Relaxed point defects in Ga12SO17 (Cm)

Each is one defect in a periodic cell, named by the atoms that it adds and removes. Nearby atoms may have rearranged, and its site needn't be the most stable one. Unless it was free, the lattice is the bulk crystal's, which may come from another functional.

One O vacancy (Ga48O67S4, charge +2), loosely relaxed in r2SCAN:
119
Lattice="1.4017 -9.2278 -5.7632 1.4017 9.2278 -5.7632 12.2777 0 -0.0422" pbc="T T T"
S 5.119 0.017 -10.999
Ga 13.607 0.046 -10.389
Ga 7.43 1.496 -10.391
Ga 7.508 -1.535 -10.344
O 14.657 -1.466 -10.047
O 8.489 0.016 -10.029
O 14.654 1.518 -10.006
Ga 10.414 -2.984 -9.662
Ga 10.404 -0.023 -9.719
Ga 4.292 -1.627 -9.622
Ga 4.289 1.568 -9.541
O 12.36 -3.014 -8.961
O 12.304 0.023 -9.001
O 6.196 1.629 -8.967
O 6.243 -1.612 -8.941
O 10.329 -4.625 -8.377
O 4.118 -3.083 -8.256
O 10.256 -1.537 -8.264
O 4.192 -0.024 -8.318
O 10.32 1.604 -8.273
O 10.382 4.545 -8.347
O 4.105 3.083 -8.23
Ga 12.203 -4.597 -7.668
Ga 6.1 -6.148 -7.632
Ga 6.071 -3.102 -7.602
Ga 12.157 -1.586 -7.573
Ga 6.049 3.075 -7.575
Ga 6.059 6.167 -7.568
Ga 6.068 -0.033 -7.528
Ga 12.123 1.389 -7.475
O 14.02 1.554 -7.396
O 7.972 3.05 -7.373
Ga 12.142 4.799 -7.425
O 7.986 -6.174 -7.274
O 7.986 -3.123 -7.251
O 1.786 -1.569 -7.272
O 7.99 -0.015 -7.271
O 7.97 6.163 -7.339
O 1.835 -4.609 -7.196
Ga 2.711 -0.002 -7.204
Ga 8.891 4.607 -7.209
O 1.77 4.659 -7.225
Ga 2.877 -6.13 -7.054
Ga 8.971 -4.65 -7.121
Ga 2.814 -3.06 -6.878
Ga 8.92 -1.565 -6.911
Ga 8.911 1.534 -6.921
Ga 2.712 3.092 -6.94
Ga 2.775 6.185 -6.899
O 11.985 3.064 -6.555
O 5.726 -7.639 -6.456
O 11.97 -6.166 -6.529
O 5.64 -4.638 -6.448
O 11.893 -3.097 -6.41
O 5.82 -1.607 -6.395
O 11.79 -0.078 -6.368
O 5.828 1.551 -6.416
O 5.741 4.616 -6.427
O 5.798 7.679 -6.41
O 11.875 6.303 -6.342
S 3.697 -0.007 -5.279
S 9.855 4.599 -5.278
O 3.204 3.127 -5.161
O 9.354 -7.742 -5.103
O 2.863 -6.106 -5.142
Ga 13.126 -6.125 -5.149
S 9.959 -4.749 -5.143
O 3.246 -3.128 -5.085
O 9.383 -1.536 -5.12
O 9.385 1.475 -5.142
O 3.218 6.132 -5.11
O 9.372 7.727 -5.123
Ga 6.061 -4.597 -4.651
Ga 12.245 3.092 -4.667
Ga 12.203 -3.107 -4.574
Ga 6.134 -1.565 -4.566
Ga 12.283 -0.029 -4.581
Ga 6.13 1.521 -4.588
Ga 6.146 4.613 -4.621
Ga 12.28 6.208 -4.532
O 7.011 -6.16 -4.356
O 13.254 1.54 -4.381
O 7.138 -3.13 -4.3
O 13.254 -1.571 -4.309
O 7.115 -0.02 -4.274
O 7.131 3.072 -4.317
O 13.231 4.628 -4.312
O 7.128 6.153 -4.305
O 13.231 -4.59 -4.171
Ga 8.81 -6.277 -3.953
Ga 9.017 -0.024 -3.963
Ga 2.899 4.623 -3.974
Ga 9.039 -3.003 -3.892
Ga 2.887 -1.623 -3.874
Ga 2.904 1.63 -3.936
Ga 9.013 2.964 -3.914
Ga 2.88 -4.547 -3.828
O 4.763 -4.634 -3.28
O 10.931 0.003 -3.271
O 10.98 3.005 -3.275
O 4.81 4.613 -3.279
O 4.832 -1.605 -3.198
O 4.846 1.601 -3.217
O 10.949 -2.992 -3.149
O 2.773 0.016 -2.617
O 2.765 3.091 -2.574
O 2.73 -3.055 -2.451
O 8.856 -1.533 -2.5
O 8.87 1.534 -2.523
Ga 10.794 1.533 -1.926
Ga 10.767 -1.467 -1.826
Ga 4.657 0.008 -1.823
O 0.398 -1.521 -1.512
O 6.563 0.008 -1.477
O 0.433 1.581 -1.526
Ga 1.369 0.014 -1.417
Ga 7.517 -1.536 -1.155
Ga 7.556 1.52 -1.159
O 10.435 0.063 -0.671

One S vacancy (Ga48O68S3, charge +2), loosely relaxed in r2SCAN:
119
Lattice="1.4017 -9.2278 -5.7632 1.4017 9.2278 -5.7632 12.2777 0 -0.0422" pbc="T T T"
Ga 7.551 -1.544 -10.366
Ga 13.678 -0.001 -10.423
Ga 7.551 1.542 -10.366
O 14.694 -1.533 -10.109
O 14.694 1.53 -10.111
O 8.518 -0.001 -10.036
Ga 10.432 -2.996 -9.66
Ga 10.441 -0.001 -9.717
Ga 10.433 2.994 -9.66
Ga 4.25 -1.727 -9.561
Ga 4.249 1.725 -9.561
O 6.159 -1.513 -9.091
O 12.366 -0.002 -9.064
O 6.159 1.513 -9.089
O 12.389 -3.035 -8.968
O 12.389 3.032 -8.968
O 4.152 -0.001 -8.572
O 10.331 -4.624 -8.361
O 10.331 4.621 -8.36
O 10.286 -1.55 -8.272
O 10.287 1.547 -8.272
O 4.13 -3.111 -8.215
O 4.13 3.108 -8.215
Ga 12.215 -1.553 -7.66
Ga 12.215 1.55 -7.66
Ga 6.03 -6.174 -7.571
Ga 12.207 -4.615 -7.555
Ga 6.058 -3.105 -7.584
Ga 6.118 -0.001 -7.644
Ga 6.058 3.1 -7.586
Ga 12.207 4.611 -7.555
Ga 6.03 6.17 -7.571
O 7.96 -3.037 -7.352
O 7.96 3.034 -7.352
O 7.938 -6.182 -7.303
O 1.847 -1.558 -7.308
Ga 2.787 -0.002 -7.266
O 8.005 -0.002 -7.266
O 1.848 1.554 -7.309
O 7.938 6.179 -7.304
O 1.844 -4.671 -7.207
Ga 8.875 -4.616 -7.209
Ga 8.875 4.612 -7.208
O 1.844 4.666 -7.206
Ga 2.811 -6.223 -6.895
Ga 2.762 -3.114 -6.889
Ga 8.963 -1.538 -6.906
Ga 8.964 1.535 -6.907
Ga 2.762 3.11 -6.889
Ga 2.811 6.217 -6.895
O 5.798 -1.553 -6.481
O 11.828 -0.002 -6.533
O 5.797 1.55 -6.481
O 5.656 -7.703 -6.386
O 11.901 -6.166 -6.398
O 5.71 -4.627 -6.415
O 12.013 -3.015 -6.396
O 12.013 3.012 -6.396
O 5.711 4.623 -6.416
O 11.901 6.162 -6.397
O 5.657 7.699 -6.386
S 9.844 -4.581 -5.266
S 3.738 -0.002 -5.311
S 9.844 4.578 -5.266
O 9.368 -7.723 -5.124
O 3.233 -6.158 -5.089
O 3.222 -3.118 -5.104
O 9.434 -1.462 -5.105
O 9.434 1.459 -5.105
O 3.224 3.115 -5.104
O 3.234 6.155 -5.088
O 9.367 7.721 -5.124
Ga 12.129 0 -4.78
Ga 12.263 -6.133 -4.589
Ga 6.128 -4.604 -4.613
Ga 12.261 -3.058 -4.555
Ga 6.094 -1.532 -4.624
Ga 6.094 1.529 -4.624
Ga 12.261 3.056 -4.555
Ga 6.128 4.601 -4.613
Ga 12.263 6.13 -4.588
O 7.127 -6.141 -4.315
O 13.259 -4.601 -4.267
O 7.125 -3.062 -4.329
O 7.085 -0.002 -4.299
O 7.124 3.059 -4.328
O 13.26 4.598 -4.268
O 7.127 6.138 -4.315
O 13.233 -1.432 -4.175
O 13.234 1.431 -4.179
Ga 2.892 -4.603 -3.923
Ga 9.031 -2.969 -3.882
Ga 2.95 -1.629 -3.895
Ga 8.97 -0.002 -3.921
Ga 2.949 1.625 -3.895
Ga 9.031 2.966 -3.882
Ga 2.893 4.599 -3.923
O 4.794 -4.627 -3.261
O 4.794 4.624 -3.261
O 10.986 -2.988 -3.171
O 4.837 -1.599 -3.194
O 11.084 -0.002 -3.197
O 4.837 1.595 -3.193
O 10.986 2.985 -3.171
O 2.776 -0.002 -2.627
O 2.722 -3.062 -2.495
O 8.865 -1.51 -2.508
O 8.866 1.506 -2.508
O 2.722 3.058 -2.495
Ga 0.966 -0.005 -2.297
Ga 10.768 -1.561 -1.77
Ga 4.614 -0.001 -1.786
Ga 10.769 1.558 -1.771
O 6.531 -0.002 -1.464
O 0.418 -1.472 -1.352
O 0.419 1.467 -1.357
Ga 7.521 -1.53 -1.154
Ga 7.521 1.526 -1.154
O 10.373 -0.002 -0.664

One Ga vacancy (Ga47O68S4, charge -3), loosely relaxed in r2SCAN:
119
Lattice="1.4017 -9.2278 -5.7632 1.4017 9.2278 -5.7632 12.2777 0 -0.0422" pbc="T T T"
S 5.185 0.001 -11.056
Ga 7.558 -1.524 -10.347
Ga 7.557 1.526 -10.347
O 8.565 0.002 -10.027
O 2.472 -1.464 -9.933
O 2.472 1.467 -9.933
Ga 4.345 -1.634 -9.67
Ga 10.555 0.001 -9.711
Ga 4.345 1.638 -9.671
Ga 10.441 -2.977 -9.637
Ga 10.441 2.98 -9.637
O 12.358 -3.004 -8.97
O 6.26 -1.623 -8.979
O 6.26 1.626 -8.979
O 12.358 3.007 -8.97
O 12.34 0.002 -8.87
Ga 2.118 0.001 -8.654
O 10.325 -4.617 -8.362
O 4.16 0.002 -8.43
O 10.325 4.62 -8.362
O 4.152 -3.093 -8.253
O 10.235 -1.551 -8.253
O 10.235 1.554 -8.253
O 4.152 3.097 -8.253
Ga 6.053 -6.157 -7.616
Ga 12.223 -4.623 -7.564
Ga 6.046 -3.094 -7.614
Ga 5.93 0.002 -7.56
Ga 6.046 3.097 -7.614
Ga 12.223 4.626 -7.565
Ga 6.052 6.16 -7.617
Ga 12.16 -1.512 -7.54
Ga 12.16 1.515 -7.54
O 14.059 -1.443 -7.386
O 14.059 1.447 -7.387
O 7.972 -6.176 -7.325
O 7.954 -3.072 -7.337
O 7.901 0.002 -7.266
O 7.954 3.076 -7.337
O 7.971 6.179 -7.325
O 1.853 -4.553 -7.232
Ga 8.894 -4.619 -7.195
O 1.853 4.556 -7.231
Ga 8.895 4.622 -7.195
Ga 2.8 -6.107 -6.928
Ga 2.767 -2.927 -6.943
Ga 8.881 -1.523 -6.933
Ga 8.881 1.526 -6.933
Ga 2.768 2.931 -6.943
Ga 2.8 6.11 -6.928
O 5.836 -7.653 -6.414
O 11.953 -6.188 -6.397
O 5.739 -4.63 -6.438
O 11.928 -3.058 -6.408
O 5.807 -1.593 -6.439
O 11.706 0.002 -6.362
O 5.806 1.596 -6.438
O 11.928 3.061 -6.408
O 5.738 4.634 -6.438
O 11.953 6.19 -6.397
O 5.835 7.655 -6.414
S 3.647 0.002 -5.394
S 9.83 -4.602 -5.256
S 9.83 4.604 -5.256
O 9.355 -7.715 -5.118
O 3.26 -6.082 -5.133
O 3.221 -3.113 -5.141
O 9.328 -1.503 -5.145
O 9.328 1.506 -5.145
O 3.221 3.116 -5.141
O 3.26 6.085 -5.133
O 9.355 7.718 -5.119
Ga 12.285 -6.303 -4.563
Ga 6.121 -4.609 -4.632
Ga 12.246 -3.114 -4.574
Ga 6.059 -1.506 -4.611
Ga 12.292 0.002 -4.632
Ga 6.059 1.51 -4.611
Ga 12.246 3.117 -4.574
Ga 6.121 4.612 -4.632
Ga 12.285 6.306 -4.563
O 7.133 -6.13 -4.307
O 13.224 -4.669 -4.289
O 7.094 -3.066 -4.326
O 13.259 -1.556 -4.325
O 7.096 0.002 -4.285
O 13.26 1.56 -4.326
O 7.094 3.069 -4.326
O 13.224 4.672 -4.289
O 7.134 6.133 -4.307
Ga 2.861 -4.596 -3.952
Ga 2.918 -1.562 -3.971
Ga 9.035 0.001 -3.961
Ga 2.919 1.565 -3.97
Ga 2.86 4.6 -3.951
Ga 9.005 -2.971 -3.891
Ga 9.005 2.974 -3.891
O 4.8 -4.6 -3.281
O 10.93 0.002 -3.347
O 4.8 4.604 -3.28
O 10.964 -3.013 -3.188
O 4.834 -1.601 -3.188
O 4.834 1.604 -3.187
O 10.965 3.017 -3.188
O 2.787 0.001 -2.594
O 2.733 -3.077 -2.515
O 8.835 -1.551 -2.542
O 8.835 1.554 -2.542
O 2.734 3.08 -2.515
Ga 10.782 -1.482 -1.782
Ga 4.653 0.001 -1.811
Ga 10.781 1.486 -1.782
O 0.44 -1.576 -1.535
O 6.58 0.001 -1.49
O 0.44 1.579 -1.535
Ga 1.342 0.002 -1.419
Ga 7.557 -1.527 -1.156
Ga 7.557 1.53 -1.156
O 10.351 0.002 -0.781

One Ga vacancy (Ga47O68S4, charge -2, atomic moments summing to 0.7 μB), loosely relaxed in r2SCAN:
119
Lattice="1.4017 -9.2278 -5.7632 1.4017 9.2278 -5.7632 12.2777 0 -0.0422" pbc="T T T"
S 5.208 0.002 -11.057
Ga 7.546 -1.514 -10.368
Ga 7.546 1.518 -10.368
O 8.56 0.002 -10.039
O 2.477 -1.47 -9.918
O 2.477 1.473 -9.918
Ga 4.351 -1.631 -9.663
Ga 10.557 0.001 -9.711
Ga 4.351 1.635 -9.663
Ga 10.44 -2.97 -9.632
Ga 10.44 2.973 -9.632
O 12.37 -2.989 -8.955
O 6.262 -1.62 -8.965
O 6.262 1.623 -8.965
O 12.37 2.993 -8.955
O 12.356 0.002 -8.855
Ga 2.112 0.002 -8.682
O 10.326 -4.602 -8.359
O 4.16 0.002 -8.427
O 10.326 4.604 -8.359
O 10.242 -1.543 -8.251
O 10.242 1.546 -8.251
O 4.155 -3.093 -8.246
O 4.154 3.096 -8.246
Ga 6.053 -6.158 -7.641
Ga 12.221 -4.622 -7.557
Ga 6.035 -3.081 -7.597
Ga 5.943 0.002 -7.569
Ga 6.035 3.084 -7.597
Ga 12.22 4.624 -7.557
Ga 6.053 6.162 -7.641
Ga 12.164 -1.51 -7.527
Ga 12.165 1.513 -7.527
O 7.966 -6.187 -7.358
O 7.966 6.19 -7.358
O 7.939 -3.064 -7.319
O 1.812 -1.414 -7.294
O 7.9 0.001 -7.252
O 1.812 1.417 -7.295
O 7.939 3.067 -7.319
O 1.857 -4.561 -7.233
Ga 8.881 -4.62 -7.202
O 1.856 4.564 -7.232
Ga 8.881 4.623 -7.202
Ga 2.801 -6.114 -6.918
Ga 2.768 -2.946 -6.944
Ga 8.892 -1.522 -6.934
Ga 8.893 1.524 -6.934
Ga 2.768 2.949 -6.944
Ga 2.801 6.118 -6.917
O 5.842 -7.658 -6.454
O 5.842 7.661 -6.454
O 11.961 -6.188 -6.393
O 5.738 -4.631 -6.443
O 11.939 -3.057 -6.403
O 5.75 -1.56 -6.398
O 11.714 0.002 -6.352
O 5.75 1.563 -6.398
O 11.94 3.06 -6.403
O 5.737 4.634 -6.443
O 11.961 6.191 -6.393
S 3.388 0.002 -5.529
S 9.834 -4.621 -5.265
S 9.834 4.624 -5.264
O 9.357 -7.718 -5.117
O 3.275 -6.087 -5.126
O 3.205 -3.113 -5.139
O 9.325 -1.506 -5.141
O 9.325 1.509 -5.141
O 3.204 3.116 -5.139
O 3.275 6.091 -5.126
O 9.357 7.721 -5.117
Ga 12.281 -6.303 -4.562
Ga 6.116 -4.632 -4.638
Ga 12.238 -3.129 -4.569
Ga 6.165 -1.55 -4.598
Ga 12.27 0.002 -4.613
Ga 6.165 1.553 -4.598
Ga 12.238 3.132 -4.569
Ga 6.116 4.635 -4.638
Ga 12.281 6.307 -4.562
O 7.127 -6.147 -4.312
O 13.227 -4.675 -4.284
O 7.128 -3.107 -4.325
O 13.233 -1.561 -4.31
O 7.118 0.002 -4.281
O 13.233 1.564 -4.31
O 7.128 3.11 -4.325
O 13.227 4.679 -4.284
O 7.127 6.151 -4.312
Ga 2.86 -4.605 -3.951
Ga 2.873 -1.599 -3.956
Ga 9.055 0.001 -3.952
Ga 2.873 1.603 -3.956
Ga 2.86 4.608 -3.951
Ga 9.04 -2.985 -3.886
Ga 9.04 2.988 -3.886
O 4.798 -4.589 -3.285
O 4.811 -1.551 -3.29
O 10.927 0.002 -3.325
O 4.811 1.554 -3.29
O 4.798 4.593 -3.285
O 10.966 -3.021 -3.181
O 10.966 3.023 -3.18
O 2.789 0.002 -2.636
O 2.737 -3.07 -2.511
O 8.84 -1.558 -2.543
O 8.84 1.561 -2.543
O 2.737 3.073 -2.511
Ga 10.783 -1.48 -1.765
Ga 4.669 0.001 -1.848
Ga 10.783 1.482 -1.765
O 0.447 -1.569 -1.525
O 6.588 0.002 -1.511
O 0.447 1.572 -1.525
Ga 1.359 0.002 -1.423
Ga 7.564 -1.526 -1.154
Ga 7.564 1.529 -1.154
O 10.343 0.001 -0.766

One interstitial O atom (Ga48O69S4, charge -2), loosely relaxed in r2SCAN:
121
Lattice="1.4017 -9.2278 -5.7632 1.4017 9.2278 -5.7632 12.2777 0 -0.0422" pbc="T T T"
S 5.074 -0.024 -11.031
Ga 7.508 -1.574 -10.383
Ga 13.641 0.035 -10.426
Ga 7.531 1.544 -10.365
O 14.619 -1.504 -10.118
O 8.499 -0.017 -10.076
O 14.659 1.541 -10.084
Ga 4.241 -1.64 -9.659
Ga 10.405 0.013 -9.699
Ga 4.298 1.641 -9.619
Ga 10.425 2.989 -9.633
O 12.279 -2.976 -8.984
O 6.212 -1.615 -8.991
O 12.334 0.021 -9.048
O 6.236 1.595 -9.035
O 12.37 3.022 -8.968
O 10.296 -4.626 -8.393
O 4.176 -0.006 -8.378
O 10.33 4.617 -8.371
O 10.239 -1.539 -8.29
O 10.27 1.53 -8.267
O 4.08 -3.043 -8.232
O 4.175 3.087 -8.235
Ga 6.109 -0.072 -7.653
Ga 5.991 -6.149 -7.587
Ga 12.175 -4.625 -7.639
Ga 6.027 -3.1 -7.614
Ga 12.16 -1.531 -7.637
Ga 12.232 1.568 -7.585
Ga 6.063 3.064 -7.584
Ga 12.263 4.59 -7.563
O 8.032 -0.072 -7.352
O 8.002 3.052 -7.447
O 8.031 6.243 -7.448
O 7.908 -6.172 -7.317
O 7.942 -3.07 -7.321
O 1.795 -1.531 -7.313
O 1.881 1.628 -7.271
Ga 8.858 -4.632 -7.241
Ga 2.733 0.033 -7.222
O 1.915 4.555 -7.198
Ga 8.852 4.638 -7.221
O 1.776 -4.598 -7.126
Ga 2.749 -3.056 -6.892
Ga 8.949 -1.579 -6.911
Ga 8.868 1.512 -6.939
Ga 2.776 6.139 -6.914
Ga 2.721 -6.145 -6.835
O 6.067 1.437 -6.558
Ga 3.032 3.07 -6.638
O 6.023 4.723 -6.592
O 11.887 -3.04 -6.455
O 11.842 0.003 -6.461
O 11.935 6.184 -6.454
O 5.816 7.685 -6.456
O 5.756 -7.659 -6.401
O 11.885 -6.18 -6.433
O 5.679 -4.609 -6.423
O 5.768 -1.584 -6.446
O 11.936 3.054 -6.39
O 4.59 3.095 -5.407
S 9.824 -4.612 -5.285
S 3.673 0.063 -5.261
S 9.809 4.628 -5.288
O 9.338 1.48 -5.154
O 9.371 -7.724 -5.127
O 3.21 -6.104 -5.074
O 3.194 -3.094 -5.106
O 9.354 -1.486 -5.117
O 3.2 6.07 -5.1
O 9.343 7.732 -5.121
O 2.257 3.095 -4.905
Ga 5.882 4.475 -4.752
Ga 5.869 1.664 -4.717
Ga 12.244 -6.149 -4.606
Ga 6.134 -4.597 -4.646
Ga 12.226 -3.11 -4.633
Ga 6.112 -1.49 -4.626
Ga 12.143 -0.071 -4.641
Ga 12.49 3.075 -4.593
Ga 12.133 6.215 -4.613
O 7.146 -6.134 -4.367
O 7.129 -3.052 -4.371
O 13.223 -1.562 -4.36
O 13.235 -4.619 -4.284
O 7.008 0.08 -4.287
O 7.081 3.079 -4.307
O 7.011 6.064 -4.325
O 13.113 1.35 -4.082
O 13.087 4.784 -4.053
Ga 8.912 0.022 -3.957
Ga 8.972 2.981 -3.951
Ga 2.886 -4.607 -3.902
Ga 9.01 -2.988 -3.881
Ga 2.849 -1.621 -3.889
Ga 2.757 4.629 -3.853
Ga 8.909 6.221 -3.921
Ga 2.765 1.603 -3.795
O 4.801 -4.571 -3.351
O 4.811 -1.57 -3.254
O 10.847 -0.027 -3.275
O 10.966 -3.025 -3.223
O 10.983 3.028 -3.237
O 4.686 4.634 -3.214
O 4.731 1.574 -3.142
O 2.745 -0.043 -2.584
O 2.72 -3.068 -2.493
O 8.848 -1.519 -2.52
O 8.837 1.554 -2.52
O 2.655 3.068 -2.385
Ga 4.71 -3.015 -1.926
Ga 10.76 -1.526 -1.873
Ga 10.756 1.56 -1.896
Ga 4.656 0.034 -1.82
O 0.393 -1.567 -1.556
O 6.57 0.026 -1.487
Ga 1.3 0.003 -1.438
O 0.352 1.552 -1.415
Ga 7.541 -1.497 -1.156
Ga 7.515 1.564 -1.159
O 10.4 0.005 -0.693

One interstitial O atom (Ga48O69S4, charge -1, atomic moments summing to 0.9 μB), loosely relaxed in r2SCAN:
121
Lattice="1.4017 -9.2278 -5.7632 1.4017 9.2278 -5.7632 12.2777 0 -0.0422" pbc="T T T"
S 5.078 -0.02 -11.031
Ga 7.503 -1.567 -10.372
Ga 13.641 0.023 -10.415
Ga 7.54 1.54 -10.368
O 14.621 -1.519 -10.108
O 8.499 -0.019 -10.063
O 14.657 1.539 -10.098
Ga 10.333 -3 -9.668
Ga 4.246 -1.631 -9.658
Ga 10.409 0.006 -9.703
Ga 4.291 1.633 -9.641
Ga 10.426 2.987 -9.639
O 12.296 -2.984 -8.976
O 6.207 -1.612 -8.982
O 12.331 0.016 -9.047
O 6.237 1.594 -9.034
O 12.366 3.019 -8.972
O 10.291 -4.621 -8.381
O 4.179 0 -8.372
O 10.329 4.619 -8.37
O 10.24 -1.539 -8.284
O 10.272 1.529 -8.27
O 4.171 3.087 -8.261
O 4.074 -3.05 -8.232
Ga 6.103 3.071 -7.653
Ga 6.1 6.192 -7.665
Ga 5.996 -6.149 -7.582
Ga 12.164 -4.615 -7.611
Ga 6.028 -3.084 -7.606
Ga 12.16 -1.528 -7.629
Ga 6.099 -0.046 -7.633
Ga 12.215 1.559 -7.594
Ga 12.233 4.6 -7.569
O 8.019 3.048 -7.447
O 8.015 6.228 -7.427
O 7.911 -6.17 -7.319
O 7.938 -3.061 -7.319
O 1.792 -1.531 -7.305
O 8.015 -0.051 -7.324
O 1.862 1.603 -7.304
O 1.778 -4.599 -7.168
Ga 8.855 -4.625 -7.222
Ga 2.743 0.021 -7.208
O 1.884 4.578 -7.231
Ga 8.864 4.635 -7.214
Ga 2.711 -6.15 -6.851
Ga 2.739 -3.057 -6.886
Ga 8.942 -1.568 -6.91
Ga 8.897 1.517 -6.933
Ga 2.777 6.141 -6.906
Ga 2.941 3.073 -6.78
O 5.999 4.676 -6.558
O 11.836 0.007 -6.456
O 6.03 1.492 -6.533
O 5.765 -7.665 -6.406
O 11.897 -6.182 -6.432
O 5.689 -4.602 -6.43
O 11.894 -3.035 -6.443
O 5.763 -1.569 -6.439
O 11.945 3.053 -6.399
O 11.916 6.183 -6.449
O 5.802 7.668 -6.442
O 4.561 3.088 -5.488
S 9.826 -4.609 -5.279
S 3.677 0.064 -5.252
S 9.801 4.621 -5.278
O 9.365 -7.729 -5.126
O 3.205 -6.106 -5.091
O 3.196 -3.095 -5.104
O 9.357 -1.484 -5.117
O 9.342 1.487 -5.14
O 3.197 6.079 -5.096
O 9.345 7.726 -5.12
O 2.522 3.115 -4.933
Ga 5.922 1.606 -4.671
Ga 5.943 4.524 -4.702
Ga 12.238 -6.147 -4.603
Ga 6.14 -4.599 -4.648
Ga 12.228 -3.093 -4.618
Ga 6.102 -1.502 -4.616
Ga 12.163 -0.046 -4.639
Ga 12.326 3.079 -4.575
Ga 12.147 6.195 -4.61
O 7.145 -6.136 -4.368
O 7.125 -3.053 -4.36
O 13.233 -4.614 -4.294
O 13.23 -1.543 -4.346
O 7.022 0.06 -4.279
O 7.065 3.071 -4.302
O 7.032 6.083 -4.312
O 13.129 1.433 -4.181
O 13.102 4.714 -4.133
Ga 8.933 0.016 -3.953
Ga 2.879 -4.608 -3.921
Ga 9.011 -2.985 -3.886
Ga 2.855 -1.621 -3.883
Ga 8.96 2.98 -3.925
Ga 2.765 1.598 -3.778
Ga 2.757 4.654 -3.829
O 4.802 -4.586 -3.342
O 10.866 -0.019 -3.274
O 10.961 -3.02 -3.219
O 4.807 -1.578 -3.233
O 4.736 1.588 -3.156
O 10.942 3.016 -3.227
O 4.698 4.626 -3.235
O 2.737 -0.031 -2.582
O 2.724 -3.076 -2.488
O 8.846 -1.519 -2.52
O 8.827 1.546 -2.51
O 2.662 3.074 -2.386
Ga 10.759 -1.532 -1.867
Ga 10.743 1.543 -1.874
Ga 4.648 0.018 -1.807
O 0.388 -1.573 -1.548
O 6.559 0.017 -1.483
O 12.633 1.547 -1.515
Ga 1.294 -0.007 -1.424
Ga 7.536 -1.506 -1.156
Ga 7.503 1.558 -1.153
O 10.406 -0.001 -0.685

One interstitial S atom (Ga48O68S5, charge -2), loosely relaxed in r2SCAN:
121
Lattice="1.4017 -9.2278 -5.7632 1.4017 9.2278 -5.7632 12.2777 0 -0.0422" pbc="T T T"
S 5.107 -0.026 -11.035
Ga 7.524 -1.513 -10.359
Ga 13.657 0.039 -10.398
Ga 7.54 1.556 -10.379
O 14.644 -1.486 -10.074
O 8.53 0.02 -10.051
O 14.678 1.555 -10.123
Ga 10.444 0.017 -9.686
Ga 4.313 1.637 -9.667
Ga 10.432 -2.974 -9.641
Ga 4.27 -1.628 -9.62
Ga 10.424 3.006 -9.606
O 12.344 -2.992 -8.965
O 6.254 -1.586 -8.964
O 12.359 -0.009 -9.027
O 6.261 1.582 -9.009
O 12.364 3.022 -8.957
O 10.343 -4.606 -8.366
O 4.206 -0.003 -8.368
O 4.143 -3.091 -8.253
O 10.296 -1.519 -8.251
O 10.312 1.49 -8.267
O 4.179 3.08 -8.299
O 10.265 4.615 -8.33
Ga 6.165 6.2 -7.66
Ga 6.084 -6.113 -7.613
Ga 12.221 -4.624 -7.6
Ga 6.089 -3.098 -7.582
Ga 12.214 -1.543 -7.604
Ga 6.127 -0.041 -7.608
Ga 12.206 1.537 -7.596
Ga 6.148 3.04 -7.643
O 8.085 2.94 -7.515
Ga 12.139 4.6 -7.54
O 8.093 6.325 -7.537
O 1.839 1.54 -7.433
O 7.987 -6.178 -7.261
O 1.847 -1.572 -7.29
O 8.04 -0.053 -7.264
O 1.798 4.625 -7.268
Ga 8.898 -4.61 -7.215
O 8.004 -3.031 -7.244
Ga 2.765 0 -7.215
Ga 8.674 4.632 -7.152
O 1.835 -4.612 -7.146
Ga 2.823 -6.138 -6.883
Ga 2.832 -3.085 -6.891
Ga 9.006 -1.556 -6.868
Ga 8.983 1.485 -6.903
Ga 2.76 3.077 -6.887
Ga 2.775 6.145 -6.91
O 6.507 4.666 -6.57
O 5.971 1.498 -6.477
O 5.763 -7.63 -6.422
O 11.89 -6.175 -6.433
O 5.644 -4.617 -6.395
O 11.929 -3.053 -6.432
O 5.766 -1.571 -6.43
O 11.884 -0.018 -6.425
O 11.852 3.012 -6.403
O 11.921 6.2 -6.415
O 5.858 7.671 -6.437
S 9.853 -4.605 -5.251
S 3.676 0.054 -5.252
S 4.366 3.501 -5.298
S 9.794 4.636 -5.296
O 9.424 -7.718 -5.093
O 3.294 -6.107 -5.114
O 3.237 -3.114 -5.084
O 9.42 -1.494 -5.077
O 9.416 1.458 -5.114
O 2 2.878 -5.109
O 3.116 6.144 -5.092
O 9.403 7.753 -5.101
Ga 12.231 -6.151 -4.603
Ga 6.154 -4.609 -4.648
Ga 12.22 -3.145 -4.597
Ga 6.128 -1.525 -4.614
Ga 12.166 -0.133 -4.605
Ga 6.067 1.59 -4.604
Ga 12.432 2.997 -4.601
Ga 6.225 4.595 -4.621
Ga 12.209 6.214 -4.589
O 7.168 -6.139 -4.387
O 7.155 -3.066 -4.4
O 13.261 -4.643 -4.292
O 13.253 -1.618 -4.324
O 7.085 0.02 -4.269
O 7.217 3.042 -4.258
O 7.143 6.191 -4.285
O 13.111 4.721 -4.105
Ga 2.756 4.568 -3.985
Ga 2.915 -4.638 -3.919
Ga 2.882 -1.644 -3.864
Ga 8.989 -0.003 -3.914
O 13.069 1.271 -3.924
Ga 2.717 1.586 -3.86
Ga 9.096 2.97 -3.901
Ga 9.01 -3.001 -3.837
O 4.839 -4.602 -3.321
O 10.957 -3.029 -3.189
O 4.828 -1.583 -3.246
O 10.881 -0.046 -3.233
O 4.826 1.553 -3.151
O 11.009 3.018 -3.22
O 5.023 4.683 -3.036
O 2.793 -0.047 -2.575
O 8.885 -1.508 -2.496
O 8.891 1.532 -2.491
O 2.721 3.084 -2.509
O 2.779 -3.114 -2.432
Ga 10.784 -1.532 -1.841
Ga 4.687 0.046 -1.816
Ga 10.803 1.545 -1.848
O 0.414 -1.551 -1.556
Ga 1.326 0.02 -1.456
O 6.601 0.046 -1.455
O 0.393 1.578 -1.35
Ga 7.586 -1.47 -1.13
Ga 7.581 1.563 -1.122
O 10.428 0.006 -0.665
